Relaxed surfaces of YGe3Al3 (Cmc21)

Miller indices refer to the conventional cell with roughly a = 4.1 Å, b = 7.2 Å, c = 20.4 Å. A slab's termination, or an adsorbate's site, needn't be the most stable one. Unless it was free, the lattice is the bulk crystal's, which may come from another functional.

A (001) slab (6 Al, 6 Ge and 2 Y atoms), relaxed in r2SCAN with the first 7 atoms held:
14
Lattice="4.1391 0 0 2.0695 3.5859 0 0 0 33.8092" pbc="T T F"
Y 4.139 0.037 13.298
Ge 2.07 1.211 15.135
Al 4.139 2.41 15.958
Al 2.07 1.513 17.852
Ge 4.139 2.743 18.5
Al 4.139 2.339 20.965
Ge 2.07 1.153 21.824
Ge 2.07 1.241 8.105
Al 4.139 2.436 8.741
Al 2.07 1.235 10.656
Ge 4.139 2.431 11.633
Y 2.07 3.546 23.47
Ge 4.139 2.354 25.512
Al 2.07 1.158 25.905

A (001) slab (6 Al, 6 Ge and 2 Y atoms), relaxed in r2SCAN with the first 7 atoms held:
14
Lattice="4.1391 0 0 2.0695 3.5859 0 0 0 33.238" pbc="T T F"
Ge 4.139 2.375 12.021
Al 2.07 1.175 12.844
Al 4.139 2.073 14.738
Ge 2.07 0.843 15.386
Al 2.07 1.246 17.852
Ge 4.139 2.432 18.71
Y 4.139 0.037 20.386
Al 4.139 2.368 7.897
Ge 2.07 1.173 8.325
Y 2.07 3.566 10.287
Ge 2.07 1.233 22.138
Al 4.139 2.429 23.086
Al 2.07 1.233 24.958
Ge 4.139 2.429 25.645
